Relaxed structures: Pnma Co2Si(100) on P21/m PbTi3O7(100)

3 cells of Co2Si(100) on 2 of PbTi3O7(100), with [010] along [010]; the film is strained by +4.1% and +2.4% in the plane and −1.9% along its normal. The learned potential PET-MAD placed the film on the substrate, for up to three pairs of terminations. DFT then relaxed up to 6 Å on each side of the interface, with the rest of the substrate held and the rest of the film rigid, and the same atoms of each slab alone.

The interface (60 Co, 84 O, 12 Pb, 30 Si and 36 Ti atoms), relaxed in r2SCAN+rVV10:
222
Lattice="3.8079 0 0 0 21.4437 0 0 0 44.8" pbc="T T F"
Pb 2.676 4.617 6.851
Pb 2.676 15.339 6.851
O 1.058 6.358 7.196
O 1.058 17.08 7.196
O 0.904 3.631 7.852
O 0.904 14.352 7.852
O 0.967 9.135 8.289
O 0.967 19.857 8.289
O 2.85 0.628 8.415
O 2.85 11.35 8.415
Ti 0.983 7.157 8.743
Ti 2.87 9.646 8.657
Ti 0.983 17.878 8.743
Ti 2.87 20.368 8.657
O 2.878 7.548 9.11
O 2.878 18.27 9.11
Ti 0.921 3.531 9.677
O 0.952 5.494 9.735
Ti 0.921 14.253 9.677
O 0.952 16.216 9.735
O 2.834 3.2 9.82
O 2.834 13.922 9.82
O 0.935 1.581 10.172
O 0.935 12.303 10.172
Ti 2.84 1.295 10.313
Ti 2.84 12.017 10.313
O 2.861 9.925 10.495
O 2.861 20.647 10.495
O 0.963 7.807 11.042
O 0.963 18.529 11.042
Ti 2.865 8.136 11.358
Ti 2.865 18.858 11.358
O 0.942 3.971 11.702
Ti 0.963 5.779 11.675
O 2.862 6.202 11.691
O 0.942 14.693 11.702
Ti 0.963 16.501 11.675
O 2.862 16.923 11.691
O 2.846 1.447 12.174
O 2.846 12.169 12.174
O 2.856 8.655 13.034
O 2.856 19.377 13.034
Pb 0.952 0.259 13.277
Pb 0.952 10.981 13.277
Pb 2.856 3.487 13.368
Pb 2.856 14.209 13.368
O 0.952 5.813 13.611
O 0.952 16.535 13.611
O 0.952 2.308 14.407
O 0.952 13.029 14.407
O 2.856 10.488 14.948
O 2.856 21.21 14.948
O 0.952 8.257 14.993
Ti 2.856 8.668 14.973
O 0.952 18.979 14.993
Ti 2.856 19.39 14.973
Ti 0.952 6.254 15.325
Ti 0.952 16.976 15.325
O 2.856 6.673 15.647
O 2.856 17.395 15.647
O 0.952 4.526 16.148
O 0.952 15.248 16.148
Ti 0.952 2.537 16.247
Ti 0.952 13.258 16.247
O 2.856 2.223 16.411
O 2.856 12.945 16.411
O 0.952 0.587 16.752
O 0.952 11.309 16.752
Ti 2.856 0.273 16.916
Ti 2.856 10.995 16.916
O 2.856 9.005 17.015
O 2.856 19.727 17.015
O 0.952 6.858 17.516
O 0.952 17.58 17.516
Ti 2.856 7.278 17.838
Ti 2.856 18 17.838
O 0.952 3.043 18.215
Ti 0.952 4.864 18.19
O 2.856 5.274 18.17
O 0.952 13.765 18.215
Ti 0.952 15.585 18.19
O 2.856 15.996 18.17
O 2.856 0.502 18.756
O 2.856 11.224 18.756
O 2.856 7.719 19.552
O 2.856 18.441 19.552
Pb 0.952 10.045 19.795
Pb 0.952 20.767 19.795
Pb 2.856 2.55 19.886
Pb 2.856 13.272 19.886
O 0.952 4.876 20.129
O 0.952 15.598 20.129
O 0.925 12.085 20.924
O 0.998 1.375 21.025
O 0.94 7.33 21.493
Ti 2.841 7.808 21.503
O 2.814 9.613 21.453
O 0.955 18.045 21.493
Ti 2.862 18.566 21.52
O 2.899 20.349 21.466
Ti 0.943 5.352 21.833
Ti 0.947 16.104 21.819
O 2.847 5.72 22.113
O 2.847 16.419 22.097
Ti 0.899 12.275 22.696
Ti 1.026 1.596 22.834
O 0.968 3.566 22.761
O 0.914 14.223 22.776
O 2.8 12.082 23.022
O 2.932 1.336 23.082
O 0.889 10.437 23.299
O 1.032 21.142 23.36
O 2.828 8.11 23.462
Ti 2.795 10.086 23.547
O 2.892 18.819 23.454
Ti 2.95 20.842 23.616
O 0.938 5.954 23.934
O 0.931 16.645 23.916
Ti 2.832 6.29 24.235
Ti 2.855 16.988 24.197
Ti 0.95 3.925 24.697
Ti 0.905 14.618 24.662
O 2.807 15.084 24.728
O 2.857 4.382 24.751
O 1.095 2.233 25.129
O 2.716 10.277 25.326
O 3.004 20.919 25.425
O 0.743 13.164 25.576
Pb 1.165 19.399 25.835
O 2.84 6.732 25.929
Pb 0.822 8.58 25.935
O 2.792 17.484 25.863
Co 1.422 2.683 27.001
Co 2.223 10.674 27.066
Co 1.769 17.061 27.327
Co 0.14 13.232 27.37
Co 3.354 20.81 27.393
Co 3.481 6.31 27.585
Si 3.511 3.942 28.016
Co 3.474 1.626 28.241
Co 3.571 8.692 28.33
Si 0.164 11.097 28.253
Co 3.718 15.846 28.314
Si 3.615 18.17 28.315
Si 1.828 14.607 28.401
Si 1.54 0.334 28.46
Si 1.673 7.435 28.73
Co 1.685 19.398 28.724
Co 1.61 5.085 28.767
Co 1.997 12.348 28.83
Co 1.614 2.681 29.39
Co 1.778 9.875 29.421
Co 1.774 16.939 29.563
Co 3.752 13.818 29.746
Co 3.511 21.008 29.744
Co 3.623 6.668 29.864
Co 3.577 4.203 30.387
Si 3.552 1.861 30.543
Co 3.696 11.382 30.494
Co 3.62 18.527 30.513
Si 3.678 9.035 30.583
Si 3.679 16.126 30.58
Si 1.69 5.411 31.014
Si 1.702 19.762 30.988
Co 1.655 0.646 31.118
Co 1.745 7.789 31.145
Si 1.784 12.582 31.061
Co 1.79 14.916 31.133
Co 1.706 3.12 31.77
Co 1.751 10.253 31.785
Co 1.732 17.419 31.832
Co 3.668 13.37 32.139
Co 3.618 20.513 32.139
Co 3.614 6.18 32.167
Co 3.633 1.537 32.793
Co 3.633 8.684 32.793
Co 3.633 15.832 32.793
Si 3.634 3.904 32.892
Si 3.634 11.052 32.892
Si 3.634 18.2 32.892
Si 1.73 0.325 33.386
Si 1.73 7.473 33.386
Si 1.73 14.62 33.386
Co 1.73 5.113 33.512
Co 1.73 12.261 33.512
Co 1.73 19.409 33.512
Co 1.729 2.667 34.149
Co 1.729 9.815 34.149
Co 1.729 16.963 34.149
Co 3.634 6.664 34.497
Co 3.634 13.812 34.497
Co 3.634 20.96 34.497
Si 3.633 1.869 35.176
Co 3.633 4.224 35.159
Si 3.633 9.017 35.176
Co 3.633 11.372 35.159
Si 3.633 16.165 35.176
Co 3.633 18.52 35.159
Co 1.729 0.647 35.74
Co 1.729 7.795 35.74
Co 1.729 14.943 35.74
Si 1.729 5.4 35.764
Si 1.729 12.548 35.764
Si 1.729 19.695 35.764
Co 1.728 3.029 36.568
Co 1.728 10.177 36.568
Co 1.728 17.325 36.568
Co 3.631 6.313 36.894
Co 3.631 13.46 36.894
Co 3.631 20.608 36.894
Co 3.633 1.519 37.352
Co 3.633 8.667 37.352
Co 3.633 15.815 37.352
Si 3.634 3.931 37.517
Si 3.634 11.079 37.517
Si 3.634 18.227 37.517
Si 1.729 0.265 37.925
Si 1.729 7.413 37.925
Si 1.729 14.561 37.925
Co 1.729 5.139 37.996
Co 1.729 12.287 37.996
Co 1.729 19.435 37.996

The strained slab of Pnma Co2Si(100) alone (60 Co and 30 Si atoms), relaxed in r2SCAN+rVV10:
90
Lattice="3.8079 0 0 0 21.4437 0 0 0 24" pbc="T T F"
Co 1.72 2.876 6.678
Co 1.72 10.02 6.678
Co 1.72 17.19 6.671
Co 3.623 6.307 6.895
Co 3.624 13.453 6.897
Co 3.624 20.605 6.897
Si 3.623 4.012 7.374
Si 3.623 11.158 7.375
Si 3.623 18.307 7.381
Si 1.72 0.328 7.642
Si 1.719 7.471 7.639
Co 3.623 1.624 7.678
Co 3.623 8.77 7.678
Si 1.72 14.614 7.655
Co 3.623 15.914 7.678
Co 1.719 5.12 8.12
Co 1.72 12.264 8.122
Co 1.719 19.425 8.125
Co 1.719 2.642 8.861
Co 1.719 9.788 8.862
Co 1.72 16.941 8.857
Co 3.623 6.678 9.123
Co 3.623 13.823 9.125
Co 3.623 20.977 9.124
Co 3.623 4.19 9.747
Co 3.623 11.337 9.748
Co 3.623 18.489 9.749
Si 3.623 1.834 9.934
Si 3.623 8.979 9.933
Si 3.623 16.132 9.932
Si 1.719 5.398 10.353
Si 1.719 12.546 10.355
Si 1.719 19.695 10.358
Co 1.719 0.596 10.473
Co 1.719 7.742 10.473
Co 1.719 14.893 10.471
Co 1.719 3.106 11.148
Co 1.719 10.253 11.149
Co 1.719 17.401 11.147
Co 3.623 6.172 11.475
Co 3.623 13.32 11.475
Co 3.623 20.469 11.476
Co 3.622 1.512 12.133
Co 3.622 8.66 12.133
Co 3.622 15.808 12.133
Si 3.623 3.879 12.231
Si 3.623 11.027 12.231
Si 3.623 18.175 12.231
Si 1.719 0.3 12.726
Si 1.719 7.448 12.726
Si 1.719 14.596 12.726
Co 1.719 5.088 12.852
Co 1.719 12.236 12.852
Co 1.719 19.384 12.852
Co 1.718 2.642 13.488
Co 1.718 9.79 13.488
Co 1.718 16.938 13.488
Co 3.623 6.64 13.837
Co 3.623 13.787 13.837
Co 3.623 20.935 13.837
Si 3.622 1.845 14.515
Co 3.622 4.199 14.498
Si 3.622 8.992 14.515
Co 3.622 11.347 14.498
Si 3.622 16.14 14.515
Co 3.622 18.495 14.498
Co 1.718 0.623 15.08
Si 1.718 5.375 15.103
Co 1.718 7.77 15.08
Si 1.718 12.523 15.103
Co 1.718 14.918 15.08
Si 1.718 19.671 15.103
Co 1.718 3.004 15.908
Co 1.718 10.152 15.908
Co 1.718 17.3 15.908
Co 3.62 6.288 16.233
Co 3.62 13.436 16.233
Co 3.62 20.584 16.233
Co 3.622 1.494 16.691
Co 3.622 8.642 16.691
Co 3.622 15.79 16.691
Si 3.623 3.906 16.856
Si 3.623 11.054 16.856
Si 3.623 18.202 16.856
Si 1.718 0.241 17.265
Co 1.718 5.114 17.335
Si 1.718 7.388 17.265
Co 1.718 12.262 17.335
Si 1.718 14.536 17.265
Co 1.718 19.41 17.335

The interface (60 Co, 84 O, 12 Pb, 30 Si and 36 Ti atoms), relaxed in r2SCAN+rVV10:
222
Lattice="3.8079 0 0 0 21.4437 0 0 0 44.8" pbc="T T F"
Pb 2.676 4.617 6.747
Pb 2.676 15.339 6.747
O 1.058 6.358 7.092
O 1.058 17.08 7.092
O 0.904 3.631 7.748
O 0.904 14.352 7.748
O 0.967 9.135 8.185
O 0.967 19.857 8.185
O 2.85 0.628 8.311
O 2.85 11.35 8.311
Ti 0.983 7.157 8.639
Ti 2.87 9.646 8.553
Ti 0.983 17.878 8.639
Ti 2.87 20.368 8.553
O 2.878 7.548 9.006
O 2.878 18.27 9.006
Ti 0.921 3.531 9.573
O 0.952 5.494 9.63
Ti 0.921 14.253 9.573
O 0.952 16.216 9.63
O 2.834 3.2 9.716
O 2.834 13.922 9.716
O 0.935 1.581 10.068
O 0.935 12.303 10.068
Ti 2.84 1.295 10.209
Ti 2.84 12.017 10.209
O 2.861 9.925 10.391
O 2.861 20.647 10.391
O 0.963 7.807 10.938
O 0.963 18.529 10.938
Ti 2.865 8.136 11.254
Ti 2.865 18.858 11.254
O 0.942 3.971 11.598
Ti 0.963 5.779 11.571
O 2.862 6.202 11.588
O 0.942 14.693 11.598
Ti 0.963 16.501 11.571
O 2.862 16.923 11.588
O 2.846 1.447 12.069
O 2.846 12.169 12.069
O 2.856 8.655 12.93
O 2.856 19.377 12.93
Pb 0.952 0.259 13.173
Pb 0.952 10.981 13.173
Pb 2.856 3.487 13.264
Pb 2.856 14.209 13.264
O 0.952 5.813 13.507
O 0.952 16.535 13.507
O 0.952 2.308 14.303
O 0.952 13.029 14.303
O 2.856 10.488 14.844
O 2.856 21.21 14.844
O 0.952 8.257 14.889
Ti 2.856 8.668 14.869
O 0.952 18.979 14.889
Ti 2.856 19.39 14.869
Ti 0.952 6.254 15.221
Ti 0.952 16.976 15.221
O 2.856 6.673 15.543
O 2.856 17.395 15.543
O 0.952 4.526 16.044
O 0.952 15.248 16.044
Ti 0.952 2.537 16.143
Ti 0.952 13.258 16.143
O 2.856 2.223 16.307
O 2.856 12.945 16.307
O 0.952 0.587 16.648
O 0.952 11.309 16.648
Ti 2.856 0.273 16.812
Ti 2.856 10.995 16.812
O 2.856 9.005 16.911
O 2.856 19.727 16.911
O 0.952 6.858 17.412
O 0.952 17.58 17.412
Ti 2.856 7.278 17.734
Ti 2.856 18 17.734
O 0.952 3.043 18.111
Ti 0.952 4.864 18.086
O 2.856 5.274 18.066
O 0.952 13.765 18.111
Ti 0.952 15.585 18.086
O 2.856 15.996 18.066
O 2.856 0.502 18.652
O 2.856 11.224 18.652
O 2.856 7.719 19.448
O 2.856 18.441 19.448
Pb 0.952 10.045 19.691
Pb 0.952 20.767 19.691
Pb 2.856 2.55 19.782
Pb 2.856 13.272 19.782
O 0.952 4.876 20.025
O 0.952 15.598 20.025
O 0.952 1.419 20.787
O 0.952 12.084 20.844
O 2.857 20.318 21.251
Ti 2.857 7.696 21.409
O 2.857 9.479 21.433
O 0.952 18.051 21.36
Ti 2.856 18.516 21.366
O 0.953 7.261 21.471
Ti 0.952 16.116 21.696
Ti 0.953 5.243 21.765
O 2.856 16.439 21.988
O 2.857 5.674 22.191
Ti 0.953 1.653 22.645
O 0.952 14.309 22.569
O 2.857 1.36 22.719
O 0.953 3.616 22.663
Ti 0.953 12.301 22.705
O 2.857 11.978 22.811
O 0.953 21.135 23.039
O 0.953 10.358 23.19
Ti 2.857 20.897 23.225
O 2.856 18.836 23.275
Ti 2.857 10.107 23.391
O 2.857 7.976 23.538
O 0.952 16.636 23.811
O 0.953 5.832 24.089
Ti 2.856 17.056 24.079
Ti 2.857 6.212 24.246
Ti 0.952 14.588 24.456
O 0.953 2.006 24.613
O 0.953 12.875 24.616
O 2.856 15.091 24.761
Ti 0.954 3.688 24.893
O 2.857 20.989 25.007
O 2.857 4.27 25.066
O 2.857 10.349 25.207
Pb 0.954 8.681 25.594
O 2.856 17.758 25.646
Pb 0.953 19.717 25.622
O 2.858 6.793 26.148
Co 2.859 3.621 26.918
Co 2.859 10.65 27.048
Co 2.86 17.907 27.412
Si 2.859 5.817 27.609
Co 2.859 1.117 27.727
Si 0.955 2.413 27.705
Co 2.859 8.262 27.727
Si 2.86 12.981 27.771
Co 2.859 15.372 27.753
Si 2.859 20.238 28
Co 0.955 4.678 28.297
Si 0.955 9.382 28.333
Si 0.955 16.478 28.275
Co 0.955 11.696 28.371
Co 0.956 18.836 28.561
Co 0.955 6.994 28.922
Co 0.956 14.07 28.86
Co 0.955 21.258 28.905
Co 2.859 3.086 29.23
Co 2.859 10.161 29.368
Co 2.86 17.26 29.525
Si 2.859 0.762 29.998
Co 2.86 5.503 29.954
Co 2.86 12.593 30.016
Si 2.86 14.934 30.026
Si 2.859 7.846 30.051
Co 2.86 19.752 30.133
Si 0.956 4.268 30.515
Co 0.955 1.946 30.64
Si 0.956 11.396 30.604
Co 0.955 9.043 30.697
Co 0.956 16.164 30.695
Si 0.956 18.539 30.728
Co 0.956 6.585 31.289
Co 0.956 13.731 31.275
Co 0.956 20.932 31.297
Co 2.86 3.508 31.666
Co 2.86 10.635 31.718
Co 2.86 17.771 31.784
Co 2.859 1.025 32.293
Co 2.859 8.155 32.309
Co 2.859 15.292 32.301
Si 2.86 5.806 32.42
Si 2.86 12.954 32.42
Si 2.86 20.102 32.42
Si 0.955 2.23 32.941
Si 0.955 9.378 32.941
Si 0.955 16.526 32.941
Co 0.956 4.599 33.04
Co 0.956 11.747 33.04
Co 0.956 18.895 33.04
Co 0.954 7.053 33.644
Co 0.954 14.201 33.644
Co 0.954 21.349 33.644
Co 2.858 3.044 34.053
Co 2.858 10.192 34.053
Co 2.858 17.34 34.053
Si 2.859 0.699 34.698
Co 2.862 5.491 34.701
Si 2.859 7.847 34.698
Co 2.862 12.639 34.701
Si 2.859 14.995 34.698
Co 2.862 19.787 34.701
Co 0.954 1.879 35.315
Si 0.957 4.227 35.263
Co 0.954 9.027 35.315
Si 0.957 11.374 35.263
Co 0.954 16.175 35.315
Si 0.957 18.522 35.263
Co 0.957 6.58 35.961
Co 0.957 13.727 35.961
Co 0.957 20.875 35.961
Co 2.86 3.376 36.481
Co 2.86 10.523 36.481
Co 2.86 17.671 36.481
Co 2.86 0.983 36.915
Co 2.86 8.131 36.915
Co 2.86 15.279 36.915
Si 2.863 5.826 37.298
Si 2.863 12.974 37.298
Si 2.863 20.122 37.298
Co 0.958 4.592 37.503
Co 0.958 11.74 37.503
Co 0.958 18.888 37.503
Si 0.955 2.24 37.567
Si 0.955 9.387 37.567
Si 0.955 16.535 37.567
Co 0.956 7.075 38.11
Co 0.956 14.223 38.11
Co 0.956 21.37 38.11

The strained slab of Pnma Co2Si(100) alone (60 Co and 30 Si atoms), relaxed in r2SCAN+rVV10:
90
Lattice="3.8079 0 0 0 21.4437 0 0 0 24" pbc="T T F"
Co 2.863 3.519 6.572
Co 2.863 10.667 6.572
Co 2.863 17.814 6.572
Co 2.864 1.046 7.136
Si 2.863 5.826 7.101
Co 2.864 8.194 7.136
Si 2.864 12.974 7.101
Co 2.864 15.342 7.136
Si 2.863 20.122 7.101
Si 0.96 2.198 7.462
Si 0.96 9.345 7.462
Si 0.96 16.494 7.462
Co 0.96 4.524 7.761
Co 0.96 11.672 7.76
Co 0.959 18.82 7.761
Co 0.959 6.901 8.199
Co 0.96 14.049 8.199
Co 0.959 21.197 8.199
Co 2.864 3.005 8.725
Co 2.864 10.152 8.725
Co 2.864 17.3 8.725
Si 2.863 0.638 9.38
Co 2.864 5.434 9.357
Si 2.864 7.786 9.38
Co 2.864 12.582 9.357
Si 2.864 14.934 9.38
Co 2.864 19.73 9.357
Co 0.96 1.884 9.976
Si 0.96 4.242 9.968
Co 0.96 9.032 9.976
Si 0.96 11.39 9.968
Co 0.96 16.18 9.976
Si 0.96 18.538 9.968
Co 0.96 6.584 10.604
Co 0.96 13.732 10.604
Co 0.96 20.88 10.604
Co 2.864 3.463 11.05
Co 2.864 10.611 11.05
Co 2.864 17.759 11.05
Co 2.863 0.996 11.629
Co 2.863 8.144 11.629
Co 2.863 15.292 11.629
Si 2.864 5.786 11.742
Si 2.864 12.934 11.742
Si 2.864 20.082 11.742
Si 0.959 2.211 12.263
Si 0.959 9.358 12.263
Si 0.959 16.506 12.263
Co 0.96 4.579 12.362
Co 0.96 11.727 12.362
Co 0.96 18.875 12.362
Co 0.959 7.033 12.966
Co 0.959 14.181 12.966
Co 0.959 21.329 12.966
Co 2.862 3.024 13.375
Co 2.862 10.172 13.375
Co 2.862 17.32 13.375
Si 2.863 0.68 14.02
Co 2.866 5.472 14.023
Si 2.863 7.827 14.02
Co 2.866 12.62 14.023
Si 2.863 14.975 14.02
Co 2.866 19.767 14.023
Co 0.958 1.86 14.637
Si 0.961 4.207 14.585
Co 0.958 9.008 14.637
Si 0.961 11.355 14.585
Co 0.958 16.155 14.637
Si 0.961 18.503 14.585
Co 0.961 6.56 15.283
Co 0.961 13.708 15.283
Co 0.961 20.855 15.283
Co 2.865 3.356 15.803
Co 2.865 10.504 15.803
Co 2.865 17.651 15.803
Co 2.864 0.963 16.237
Co 2.864 8.111 16.237
Co 2.864 15.259 16.237
Si 2.867 5.806 16.621
Si 2.867 12.954 16.621
Si 2.867 20.102 16.621
Co 0.963 4.572 16.825
Co 0.963 11.72 16.825
Co 0.963 18.868 16.825
Si 0.96 2.22 16.889
Si 0.96 9.368 16.889
Si 0.96 16.516 16.889
Co 0.961 7.055 17.432
Co 0.961 14.203 17.432
Co 0.961 21.351 17.432

The interface (60 Co, 84 O, 12 Pb, 30 Si and 36 Ti atoms), relaxed in r2SCAN+rVV10:
222
Lattice="3.8079 0 0 0 21.4437 0 0 0 44.8" pbc="T T F"
Pb 2.676 4.617 6.848
Pb 2.676 15.339 6.848
O 1.058 6.358 7.193
O 1.058 17.08 7.193
O 0.904 3.631 7.849
O 0.904 14.352 7.849
O 0.967 9.135 8.286
O 0.967 19.857 8.286
O 2.85 0.628 8.412
O 2.85 11.35 8.412
Ti 0.983 7.157 8.74
Ti 2.87 9.646 8.654
Ti 0.983 17.878 8.74
Ti 2.87 20.368 8.654
O 2.878 7.548 9.107
O 2.878 18.27 9.107
Ti 0.921 3.531 9.674
O 0.952 5.494 9.732
Ti 0.921 14.253 9.674
O 0.952 16.216 9.732
O 2.834 3.2 9.817
O 2.834 13.922 9.817
O 0.935 1.581 10.169
O 0.935 12.303 10.169
Ti 2.84 1.295 10.31
Ti 2.84 12.017 10.31
O 2.861 9.925 10.492
O 2.861 20.647 10.492
O 0.963 7.807 11.039
O 0.963 18.529 11.039
Ti 2.865 8.136 11.354
Ti 2.865 18.858 11.354
O 0.942 3.971 11.699
Ti 0.963 5.779 11.672
O 2.862 6.202 11.688
O 0.942 14.693 11.699
Ti 0.963 16.501 11.672
O 2.862 16.923 11.688
O 2.846 1.447 12.17
O 2.846 12.169 12.17
O 2.856 8.655 13.031
O 2.856 19.377 13.031
Pb 0.952 0.259 13.274
Pb 0.952 10.981 13.274
Pb 2.856 3.487 13.365
Pb 2.856 14.209 13.365
O 0.952 5.813 13.608
O 0.952 16.535 13.608
O 0.952 2.308 14.404
O 0.952 13.029 14.404
O 2.856 10.488 14.945
O 2.856 21.21 14.945
O 0.952 8.257 14.99
Ti 2.856 8.668 14.97
O 0.952 18.979 14.99
Ti 2.856 19.39 14.97
Ti 0.952 6.254 15.322
Ti 0.952 16.976 15.322
O 2.856 6.673 15.644
O 2.856 17.395 15.644
O 0.952 4.526 16.145
O 0.952 15.248 16.145
Ti 0.952 2.537 16.244
Ti 0.952 13.258 16.244
O 2.856 2.223 16.408
O 2.856 12.945 16.408
O 0.952 0.587 16.749
O 0.952 11.309 16.749
Ti 2.856 0.273 16.913
Ti 2.856 10.995 16.913
O 2.856 9.005 17.012
O 2.856 19.727 17.012
O 0.952 6.858 17.513
O 0.952 17.58 17.513
Ti 2.856 7.278 17.835
Ti 2.856 18 17.835
O 0.952 3.043 18.212
Ti 0.952 4.864 18.187
O 2.856 5.274 18.167
O 0.952 13.765 18.212
Ti 0.952 15.585 18.187
O 2.856 15.996 18.167
O 2.856 0.502 18.753
O 2.856 11.224 18.753
O 2.856 7.719 19.549
O 2.856 18.441 19.549
Pb 0.952 10.045 19.792
Pb 0.952 20.767 19.792
Pb 2.856 2.55 19.883
Pb 2.856 13.272 19.883
O 0.952 4.876 20.126
O 0.952 15.598 20.126
O 0.952 1.389 20.913
O 0.952 12.082 20.945
O 0.952 7.336 21.492
Ti 2.856 7.753 21.498
O 2.856 9.599 21.484
O 0.952 17.985 21.526
Ti 2.856 18.448 21.48
O 2.856 20.247 21.455
Ti 0.952 5.333 21.829
Ti 0.952 15.96 21.845
O 2.856 5.747 22.133
O 2.856 16.366 22.162
O 0.952 3.617 22.68
O 0.952 14.28 22.707
Ti 0.952 1.636 22.768
Ti 0.952 12.349 22.811
O 2.856 1.306 22.88
O 2.856 11.971 22.915
O 0.952 21.12 23.208
O 0.952 10.355 23.339
Ti 2.857 10.076 23.394
Ti 2.856 20.872 23.407
O 2.856 8.104 23.458
O 2.856 18.713 23.483
O 0.952 5.913 23.984
O 0.952 16.527 24.009
Ti 2.856 16.907 24.142
Ti 2.856 6.283 24.268
O 0.952 2.127 24.694
Ti 0.952 3.841 24.727
O 0.952 12.768 24.741
O 2.856 4.364 24.817
Ti 0.952 14.476 24.962
O 2.856 15.063 25.085
O 2.856 20.978 25.23
O 2.856 10.351 25.44
Pb 0.952 19.35 25.515
O 2.856 6.998 25.877
Pb 0.952 8.654 25.908
O 2.856 17.601 25.858
Si 2.856 10.942 26.997
Co 2.856 14.661 26.985
Co 2.856 0.075 27.068
Si 2.856 2.341 27.393
Si 2.856 16.923 27.409
Si 0.952 13.57 27.64
Co 2.859 6.956 27.737
Si 0.954 5.745 27.82
Co 0.952 3.517 27.909
Co 0.952 11.211 28.038
Si 0.952 20.549 27.973
Co 0.952 18.185 28.157
Co 0.952 15.807 28.431
Co 0.952 1.294 28.511
Co 0.952 8.772 28.501
Co 2.856 12.673 28.648
Co 2.856 4.96 28.842
Co 2.856 19.581 28.874
Co 2.856 10.23 29.39
Si 2.856 0.383 29.521
Si 2.856 14.867 29.483
Co 2.856 17.2 29.62
Co 2.856 2.717 29.659
Si 2.855 7.996 29.689
Co 0.95 6.512 30.032
Si 0.952 4.062 30.122
Co 0.952 13.656 30.101
Si 0.952 11.271 30.234
Co 0.952 20.748 30.243
Si 0.952 18.382 30.284
Co 0.952 1.742 30.878
Co 0.952 9.004 30.863
Co 0.952 16.062 30.852
Co 2.856 4.906 31.181
Co 2.856 12.12 31.16
Co 2.856 19.235 31.236
Co 2.856 0.254 31.83
Co 2.856 14.544 31.801
Co 2.855 7.388 31.857
Si 2.856 9.779 31.935
Si 2.856 2.589 32.001
Si 2.856 16.878 31.975
Si 0.951 6.188 32.454
Si 0.951 13.336 32.454
Si 0.951 20.484 32.454
Co 0.952 3.819 32.553
Co 0.952 10.967 32.553
Co 0.952 18.115 32.553
Co 0.952 1.342 33.2
Co 0.952 8.49 33.2
Co 0.952 15.638 33.2
Co 2.854 5.414 33.533
Co 2.854 12.562 33.533
Co 2.854 19.71 33.533
Co 2.857 2.902 34.192
Co 2.857 10.05 34.192
Co 2.857 17.198 34.192
Si 2.855 0.551 34.305
Si 2.855 7.699 34.305
Si 2.855 14.847 34.305
Si 0.953 4.152 34.743
Si 0.953 11.3 34.743
Si 0.953 18.447 34.743
Co 0.951 6.505 34.946
Co 0.951 13.653 34.946
Co 0.951 20.801 34.946
Co 0.953 1.864 35.547
Co 0.953 9.012 35.547
Co 0.953 16.16 35.547
Co 2.857 4.93 35.819
Co 2.857 12.078 35.819
Co 2.857 19.226 35.819
Co 2.855 0.273 36.558
Co 2.855 7.421 36.558
Co 2.855 14.569 36.558
Si 2.857 2.619 36.995
Co 0.952 3.921 37.03
Si 2.857 9.767 36.995
Co 0.952 11.069 37.03
Si 2.857 16.915 36.995
Co 0.952 18.217 37.03
Si 0.95 6.311 37.288
Si 0.95 13.459 37.288
Si 0.95 20.607 37.288
Co 0.951 1.466 37.749
Co 0.951 8.614 37.749
Co 0.951 15.762 37.749
Co 2.854 5.151 37.986
Co 2.854 12.298 37.986
Co 2.854 19.446 37.986

The strained slab of Pnma Co2Si(100) alone (60 Co and 30 Si atoms), relaxed in r2SCAN+rVV10:
90
Lattice="3.8079 0 0 0 21.4437 0 0 0 24" pbc="T T F"
Co 2.854 0.257 6.667
Co 2.854 7.405 6.667
Co 2.854 14.553 6.667
Si 2.855 2.514 6.755
Si 2.854 9.662 6.755
Si 2.854 16.81 6.755
Si 0.951 6.217 7.129
Si 0.951 13.365 7.129
Si 0.951 20.513 7.129
Co 0.951 3.795 7.322
Co 0.951 10.943 7.322
Co 0.951 18.091 7.322
Co 0.951 1.449 7.808
Co 0.95 8.597 7.808
Co 0.95 15.745 7.808
Co 2.855 5.306 8.117
Co 2.855 12.454 8.117
Co 2.855 19.602 8.117
Si 2.854 0.529 8.895
Co 2.855 2.929 8.944
Si 2.854 7.677 8.895
Co 2.855 10.077 8.944
Si 2.854 14.825 8.895
Co 2.855 17.225 8.944
Si 0.951 4.158 9.483
Co 0.951 6.507 9.514
Si 0.951 11.306 9.483
Co 0.951 13.655 9.514
Si 0.951 18.453 9.483
Co 0.951 20.803 9.514
Co 0.951 1.811 10.18
Co 0.951 8.959 10.18
Co 0.951 16.107 10.18
Co 2.855 4.962 10.525
Co 2.855 12.11 10.525
Co 2.855 19.258 10.525
Co 2.855 0.269 11.163
Co 2.855 7.417 11.163
Co 2.855 14.564 11.163
Si 2.855 2.615 11.308
Si 2.855 9.762 11.308
Si 2.855 16.91 11.308
Si 0.95 6.203 11.784
Si 0.95 13.351 11.784
Si 0.95 20.498 11.784
Co 0.951 3.834 11.883
Co 0.951 10.982 11.883
Co 0.951 18.13 11.883
Co 0.951 1.356 12.53
Co 0.951 8.504 12.53
Co 0.951 15.652 12.53
Co 2.853 5.429 12.863
Co 2.853 12.576 12.863
Co 2.853 19.724 12.863
Co 2.856 2.917 13.523
Co 2.856 10.065 13.523
Co 2.856 17.213 13.523
Si 2.854 0.566 13.635
Si 2.854 7.713 13.635
Si 2.854 14.861 13.635
Si 0.952 4.166 14.073
Si 0.952 11.314 14.073
Si 0.952 18.462 14.073
Co 0.95 6.519 14.276
Co 0.95 13.667 14.276
Co 0.95 20.815 14.276
Co 0.952 1.879 14.877
Co 0.952 9.027 14.877
Co 0.952 16.174 14.877
Co 2.856 4.945 15.149
Co 2.856 12.093 15.149
Co 2.856 19.241 15.149
Co 2.854 0.288 15.888
Co 2.854 7.436 15.888
Co 2.854 14.584 15.888
Si 2.856 2.633 16.325
Si 2.856 9.781 16.325
Si 2.856 16.929 16.325
Co 0.951 3.936 16.36
Co 0.951 11.084 16.36
Co 0.951 18.232 16.36
Si 0.949 6.326 16.618
Si 0.949 13.474 16.618
Si 0.949 20.622 16.618
Co 0.95 1.48 17.079
Co 0.95 8.628 17.079
Co 0.95 15.776 17.079
Co 2.853 5.165 17.317
Co 2.853 12.313 17.317
Co 2.853 19.461 17.317
